Relaxed structures from a DFT study of CH3N(CH2)CHCHN(CH3)CH3 adsorbed on Ni-terminated δ-Ni2Si(100) (axes b < a < c)

They can include metastable forms and reference structures, such as a clean host or a free molecule. Learned potentials proposed many of the starting structures, and made any amorphous part.

A slab (C6H13N2Ni48Si24), relaxed in rev-vdW-DF2 with the first 32 atoms held:
93
Lattice="10.2355 0 0 -0.551 10.2207 0 0 0 25" pbc="T T F"
Ni 0.311 1.679 6
Ni 7.85 4.234 6
Ni 5.154 6.789 6
Ni 2.457 9.344 6
Ni 4.737 0.949 6.646
Ni 2.041 3.504 6.646
Ni 9.58 6.059 6.646
Ni 6.883 8.614 6.646
Si 9.008 0.055 6.872
Si 6.311 2.61 6.872
Si 3.615 5.165 6.872
Si 0.918 7.72 6.872
Si 2.542 1.332 7.232
Si -0.155 3.887 7.232
Si 7.384 6.443 7.232
Si 4.687 8.998 7.232
Ni 8.507 2.226 7.459
Ni 5.81 4.782 7.459
Ni 3.114 7.337 7.459
Ni 0.417 9.892 7.459
Ni 6.777 0.401 8.104
Ni 4.081 2.956 8.104
Ni 1.384 5.511 8.104
Ni 8.923 8.067 8.104
Ni 0.762 2.154 8.508
Ni 8.3 4.709 8.508
Ni 5.604 7.264 8.508
Ni 2.907 9.819 8.508
Ni 9.268 0.329 9.154
Ni 6.571 2.884 9.154
Ni 3.874 5.439 9.154
Ni 1.178 7.994 9.154
Si 9.822 6.33 9.228
Si 2.306 3.762 9.306
Si 5.003 1.221 9.383
Si 7.137 8.898 9.393
Si 8.724 2.45 9.803
Si 6.033 5.015 9.795
Si 3.355 7.588 9.769
Si 0.639 10.135 9.783
Ni 2.783 1.575 9.94
Ni 0.08 4.132 9.852
Ni 7.607 6.693 9.91
Ni 4.927 9.25 9.959
Ni 7.189 0.832 10.549
Ni 1.815 5.927 10.534
Ni 4.5 3.38 10.565
Ni 9.295 8.533 10.589
Ni 0.359 1.733 11.023
Ni 5.215 6.847 11.039
Ni 2.521 9.415 11.038
Ni 7.87 4.245 11.07
Ni 9.557 6.032 11.412
Ni 2.007 3.505 11.528
Ni 4.717 0.981 11.631
Ni 6.916 8.568 11.657
Si 0.906 7.712 11.909
Si -0.201 3.862 12.132
Si 3.535 5.117 12.126
Ni 8.486 2.147 12.243
Ni 5.78 4.773 12.231
Si 7.416 6.404 12.24
Ni 3.116 7.33 12.196
Ni 0.403 9.908 12.209
Si 2.536 1.371 12.285
Si 4.693 9.005 12.286
Si 6.234 2.56 12.361
Si 8.408 10.126 12.447
Ni 6.752 0.372 12.928
Ni 1.242 5.56 12.872
Ni 3.97 3.049 13.048
Ni 9.086 7.882 13.021
H 0.768 2.72 14.372
C 0.329 5.762 14.654
H 1.54 8.197 14.687
H 9.799 4.992 14.761
C 3.49 3.764 14.909
C 1.692 5.407 14.894
N -0.266 7.098 14.871
H 4.154 4.622 15.073
H 2.442 6.178 15.078
N 2.143 4.121 15.199
C 1.189 3.039 15.347
H 8.107 6.262 15.438
C 0.706 8.082 15.392
H 3.795 2.901 15.521
H 0.204 9.054 15.484
H 1.703 2.176 15.79
C 8.842 6.977 15.829
H 8.358 7.958 15.929
H 0.366 3.349 16.006
H 1.089 7.762 16.38
H 9.203 6.637 16.819

A slab (C6H13N2Ni48Si24), relaxed in rev-vdW-DF2 with the first 32 atoms held:
93
Lattice="10.2355 0 0 -0.551 10.2207 0 0 0 25" pbc="T T F"
Ni 0.311 1.679 6
Ni 7.85 4.234 6
Ni 5.154 6.789 6
Ni 2.457 9.344 6
Ni 4.737 0.949 6.646
Ni 2.041 3.504 6.646
Ni 9.58 6.059 6.646
Ni 6.883 8.614 6.646
Si 9.008 0.055 6.872
Si 6.311 2.61 6.872
Si 3.615 5.165 6.872
Si 0.918 7.72 6.872
Si 2.542 1.332 7.232
Si -0.155 3.887 7.232
Si 7.384 6.443 7.232
Si 4.687 8.998 7.232
Ni 8.507 2.226 7.459
Ni 5.81 4.782 7.459
Ni 3.114 7.337 7.459
Ni 0.417 9.892 7.459
Ni 6.777 0.401 8.104
Ni 4.081 2.956 8.104
Ni 1.384 5.511 8.104
Ni 8.923 8.067 8.104
Ni 0.762 2.154 8.508
Ni 8.3 4.709 8.508
Ni 5.604 7.264 8.508
Ni 2.907 9.819 8.508
Ni 9.268 0.329 9.154
Ni 6.571 2.884 9.154
Ni 3.874 5.439 9.154
Ni 1.178 7.994 9.154
Si 4.994 1.225 9.344
Si 2.303 3.772 9.339
Si 9.837 6.329 9.325
Si 7.139 8.89 9.332
Si 8.734 2.468 9.787
Si 6.036 5.021 9.79
Si 3.338 7.574 9.79
Si 0.639 10.128 9.788
Ni 2.776 1.576 9.931
Ni 0.082 4.134 9.922
Ni 7.616 6.692 9.912
Ni 4.918 9.245 9.921
Ni 7.19 0.844 10.536
Ni 4.505 3.398 10.534
Ni 1.802 5.933 10.537
Ni 9.326 8.496 10.58
Ni 0.359 1.722 11.04
Ni 7.888 4.278 11.04
Ni 5.185 6.832 11.048
Ni 2.494 9.39 11.039
Ni 9.556 6.045 11.547
Ni 4.718 0.933 11.575
Ni 2.025 3.495 11.567
Ni 6.865 8.587 11.558
Ni 8.488 2.202 12.21
Si -0.161 3.881 12.245
Ni 5.785 4.76 12.225
Si 7.374 6.437 12.229
Ni 3.079 7.316 12.216
Si 0.836 7.651 12.171
Si 4.669 8.982 12.243
Ni 0.399 9.871 12.223
Si 8.394 10.2 12.185
Si 2.527 1.325 12.266
Si 6.248 2.548 12.283
Si 3.547 5.099 12.273
Ni 6.749 0.367 12.889
Ni 4.045 2.924 12.896
Ni 1.348 5.499 12.959
Ni 8.873 8.04 13.046
H 8.432 5.125 14.411
H 7.082 0.151 14.664
H 9.899 0.508 14.868
C 1.101 5.846 14.905
C 9.669 7.58 15.022
C 8.345 8.068 15.135
H 0.271 8.271 15.121
N -0.212 6.261 15.238
H 1.83 6.627 15.159
H 7.521 7.354 15.201
H 1.344 4.893 15.394
C 8.996 5.246 15.358
H 9.471 4.287 15.597
H 5.981 8.918 15.586
C 6.687 9.755 15.618
N 8.035 9.289 15.726
C 9.6 0.099 15.855
H 8.292 5.514 16.159
H 6.994 0.215 16.446
H -0.295 9.918 16.357
H 9.192 0.918 16.462

A slab (C6H13N2Ni48Si24), relaxed in rev-vdW-DF2 with the first 32 atoms held:
93
Lattice="10.2355 0 0 -0.551 10.2207 0 0 0 25" pbc="T T F"
Ni 0.311 1.679 6
Ni 7.85 4.234 6
Ni 5.154 6.789 6
Ni 2.457 9.344 6
Ni 4.737 0.949 6.646
Ni 2.041 3.504 6.646
Ni 9.58 6.059 6.646
Ni 6.883 8.614 6.646
Si 9.008 0.055 6.872
Si 6.311 2.61 6.872
Si 3.615 5.165 6.872
Si 0.918 7.72 6.872
Si 2.542 1.332 7.232
Si -0.155 3.887 7.232
Si 7.384 6.443 7.232
Si 4.687 8.998 7.232
Ni 8.507 2.226 7.459
Ni 5.81 4.782 7.459
Ni 3.114 7.337 7.459
Ni 0.417 9.892 7.459
Ni 6.777 0.401 8.104
Ni 4.081 2.956 8.104
Ni 1.384 5.511 8.104
Ni 8.923 8.067 8.104
Ni 0.762 2.154 8.508
Ni 8.3 4.709 8.508
Ni 5.604 7.264 8.508
Ni 2.907 9.819 8.508
Ni 9.268 0.329 9.154
Ni 6.571 2.884 9.154
Ni 3.874 5.439 9.154
Ni 1.178 7.994 9.154
Si 2.296 3.764 9.24
Si 9.824 6.332 9.3
Si 5.009 1.218 9.386
Si 7.139 8.895 9.378
Si 8.718 2.457 9.806
Si 6.042 5.014 9.786
Si 3.358 7.592 9.765
Si 0.636 10.133 9.791
Ni 2.783 1.575 9.902
Ni 0.073 4.13 9.869
Ni 7.616 6.694 9.931
Ni 4.928 9.252 9.956
Ni 1.788 5.958 10.521
Ni 7.187 0.838 10.55
Ni 4.53 3.354 10.594
Ni 9.314 8.513 10.562
Ni 7.895 4.282 11.043
Ni 5.226 6.852 11.041
Ni 2.508 9.411 11.025
Ni 0.324 1.708 11.063
Ni 2.009 3.479 11.43
Ni 9.591 6.017 11.522
Ni 4.7 0.972 11.647
Ni 6.918 8.601 11.627
Si 3.606 5.144 11.924
Si 0.878 7.656 12.051
Si 2.508 1.347 12.218
Ni 8.438 2.201 12.248
Si -0.171 3.852 12.177
Ni 5.816 4.771 12.235
Ni 3.113 7.344 12.185
Ni 0.403 9.866 12.223
Si 7.419 6.437 12.261
Si 4.699 9.004 12.282
Si 6.174 2.555 12.431
Si 8.412 10.191 12.375
Ni 6.751 0.377 12.929
Ni 1.448 5.423 12.876
Ni 3.884 3.076 13.015
Ni 9.03 7.936 13.038
H 2.142 8.067 14.514
H 1.107 2.727 14.563
C 2.325 5.155 14.671
H 3.098 5.919 14.785
N 2.904 3.814 14.863
C 0.972 5.531 14.908
C 9.46 7.224 14.908
H 8.784 6.371 15.041
H 0.198 4.78 15.074
N 0.559 6.826 15.224
C 1.906 2.822 15.312
H 2.399 1.848 15.415
C 1.554 7.859 15.435
H 4.757 4.608 15.506
H 9.161 8.077 15.536
H 1.044 8.788 15.717
C 4 3.897 15.861
H 4.466 2.907 15.955
H 2.246 7.557 16.235
H 1.47 3.121 16.284
H 3.612 4.221 16.846

A slab (C6H13N2Ni48Si24), relaxed in rev-vdW-DF2 with the first 32 atoms held:
93
Lattice="10.2355 0 0 -0.551 10.2207 0 0 0 25" pbc="T T F"
Ni 0.311 1.679 6
Ni 7.85 4.234 6
Ni 5.154 6.789 6
Ni 2.457 9.344 6
Ni 4.737 0.949 6.646
Ni 2.041 3.504 6.646
Ni 9.58 6.059 6.646
Ni 6.883 8.614 6.646
Si 9.008 0.055 6.872
Si 6.311 2.61 6.872
Si 3.615 5.165 6.872
Si 0.918 7.72 6.872
Si 2.542 1.332 7.232
Si -0.155 3.887 7.232
Si 7.384 6.443 7.232
Si 4.687 8.998 7.232
Ni 8.507 2.226 7.459
Ni 5.81 4.782 7.459
Ni 3.114 7.337 7.459
Ni 0.417 9.892 7.459
Ni 6.777 0.401 8.104
Ni 4.081 2.956 8.104
Ni 1.384 5.511 8.104
Ni 8.923 8.067 8.104
Ni 0.762 2.154 8.508
Ni 8.3 4.709 8.508
Ni 5.604 7.264 8.508
Ni 2.907 9.819 8.508
Ni 9.268 0.329 9.154
Ni 6.571 2.884 9.154
Ni 3.874 5.439 9.154
Ni 1.178 7.994 9.154
Si 4.99 1.226 9.342
Si 2.303 3.775 9.345
Si 9.842 6.329 9.332
Si 7.137 8.885 9.313
Si 8.732 2.468 9.785
Si 6.036 5.02 9.791
Si 3.34 7.575 9.79
Si 0.646 10.126 9.786
Ni 2.773 1.579 9.933
Ni 0.082 4.133 9.921
Ni 7.621 6.688 9.907
Ni 4.918 9.247 9.917
Ni 7.17 0.847 10.535
Ni 4.5 3.403 10.536
Ni 1.804 5.948 10.543
Ni 9.34 8.485 10.573
Ni 0.355 1.718 11.032
Ni 7.893 4.278 11.042
Ni 5.19 6.826 11.05
Ni 2.5 9.394 11.045
Ni 6.869 8.59 11.533
Ni 4.732 0.933 11.573
Ni 2.028 3.483 11.575
Ni 9.555 6.043 11.561
Si 8.399 10.204 12.086
Ni 8.485 2.201 12.204
Si -0.166 3.868 12.24
Ni 5.791 4.751 12.231
Si 7.371 6.435 12.221
Ni 3.088 7.319 12.221
Si 0.846 7.653 12.219
Si 4.687 8.989 12.239
Ni 0.399 9.871 12.224
Si 2.535 1.317 12.267
Si 6.25 2.535 12.289
Si 3.557 5.1 12.284
Ni 4.05 2.92 12.898
Ni 1.35 5.476 12.899
Ni 6.781 0.356 12.96
Ni 8.878 8.029 13.027
H 10.072 0.48 14.621
H 8.346 5.157 14.627
H 0.824 5.495 14.643
C 6.988 0.015 14.917
H 7.131 7.781 14.996
C 8.015 8.418 14.98
C 9.303 7.851 15.127
H 5.669 9.496 15.175
N 7.727 9.744 15.244
H -0.081 8.521 15.263
H 6.803 0.976 15.415
C 9.358 0.468 15.47
H 8.936 1.474 15.564
C 8.495 5.575 15.643
C 0.636 6.08 15.612
N 9.535 6.588 15.658
H 1.373 6.889 15.67
H 7.543 5.993 15.996
H 8.789 4.759 16.317
H 9.902 0.205 16.391
H 0.802 5.351 16.418

A slab (C6H13N2Ni48Si24), relaxed in rev-vdW-DF2 with the first 32 atoms held:
93
Lattice="10.2355 0 0 -0.551 10.2207 0 0 0 25" pbc="T T F"
Ni 0.311 1.679 6
Ni 7.85 4.234 6
Ni 5.154 6.789 6
Ni 2.457 9.344 6
Ni 4.737 0.949 6.646
Ni 2.041 3.504 6.646
Ni 9.58 6.059 6.646
Ni 6.883 8.614 6.646
Si 9.008 0.055 6.872
Si 6.311 2.61 6.872
Si 3.615 5.165 6.872
Si 0.918 7.72 6.872
Si 2.542 1.332 7.232
Si -0.155 3.887 7.232
Si 7.384 6.443 7.232
Si 4.687 8.998 7.232
Ni 8.507 2.226 7.459
Ni 5.81 4.782 7.459
Ni 3.114 7.337 7.459
Ni 0.417 9.892 7.459
Ni 6.777 0.401 8.104
Ni 4.081 2.956 8.104
Ni 1.384 5.511 8.104
Ni 8.923 8.067 8.104
Ni 0.762 2.154 8.508
Ni 8.3 4.709 8.508
Ni 5.604 7.264 8.508
Ni 2.907 9.819 8.508
Ni 9.268 0.329 9.154
Ni 6.571 2.884 9.154
Ni 3.874 5.439 9.154
Ni 1.178 7.994 9.154
Si 4.997 1.203 9.322
Si 2.29 3.779 9.352
Si 9.843 6.335 9.355
Si 7.134 8.888 9.352
Si 8.743 2.463 9.777
Si 6.032 5.033 9.773
Si 3.337 7.576 9.773
Si 0.643 10.125 9.808
Ni 2.778 1.577 9.909
Ni 0.074 4.132 9.937
Ni 7.628 6.698 9.911
Ni 4.919 9.232 9.974
Ni 1.773 5.92 10.51
Ni 7.224 0.815 10.568
Ni 4.463 3.397 10.559
Ni 9.328 8.519 10.551
Ni 0.375 1.741 11.028
Ni 7.91 4.305 11.017
Ni 5.222 6.875 11.013
Ni 2.485 9.372 11.086
Ni 4.717 0.854 11.534
Ni 2.058 3.479 11.604
Ni 9.569 6.065 11.59
Ni 6.868 8.656 11.607
Si 6.293 2.614 11.889
Ni 3.064 7.247 12.106
Si 2.546 1.323 12.223
Ni 8.52 2.239 12.206
Ni 5.797 4.804 12.177
Si 7.373 6.468 12.227
Ni 0.364 9.899 12.249
Si -0.14 3.896 12.274
Si 3.559 5.058 12.343
Si 0.854 7.686 12.306
Si 8.908 0.017 12.352
Si 4.74 8.841 12.444
Ni 1.36 5.497 12.9
Ni 8.885 8.051 12.934
Ni 6.651 0.576 12.961
Ni 4.183 2.896 12.959
H 4.395 0.342 14.339
C 4.778 8.363 14.423
C 5.309 0.914 14.501
H 4.959 7.281 14.473
H 6.897 3.068 14.636
H 7.678 8.235 14.587
N 4.927 2.301 14.791
H 3.777 8.566 14.84
C 6.415 0.214 15.036
N 5.8 9.059 15.186
C 6.039 3.119 15.32
H 2.986 1.702 15.401
H 5.706 4.162 15.391
C 7.017 8.361 15.503
H 7.224 0.711 15.574
C 3.817 2.31 15.779
H 3.469 3.345 15.904
H 6.788 7.357 15.882
H 6.338 2.759 16.323
H 7.592 8.923 16.25
H 4.16 1.91 16.752
